Relaxed crystal structures

PdCrTe4 (P2/m), relaxed in r2SCAN+rVV10:
{"group": "P2/m", "cell": {"a": 5.552, "b": 4.02, "c": 6.845, "beta": 90.17}, "sites": [["Pd", "1a", 0, 0, 0], ["Cr", "1f", 0, 0.5, 0.5], ["Te", "2m", 0.2652, 0, 0.6611], ["Te", "2n", 0.2481, 0.5, 0.1636]]}

Cr3TiTe8 (R-3m), relaxed in r2SCAN+rVV10:
{"group": "R-3m", "cell": {"a": 7.504, "c": 19.915}, "sites": [["Cr", "9d", 0.5, 0, 0.5], ["Ti", "3b", 0, 0, 0.5], ["Te", "6c", 0, 0, 0.2476], ["Te", "18h", 0.1644, 0.8356, 0.0835]]}

Cr3TiTe8 (P-3m1), relaxed in r2SCAN+rVV10:
{"group": "P-3m1", "cell": {"a": 7.608, "c": 6.321}, "sites": [["Ti", "1a", 0, 0, 0], ["Cr", "3e", 0.5, 0, 0], ["Te", "2d", "1/3", "2/3", 0.7538], ["Te", "6i", 0.1691, 0.8309, 0.2556]]}
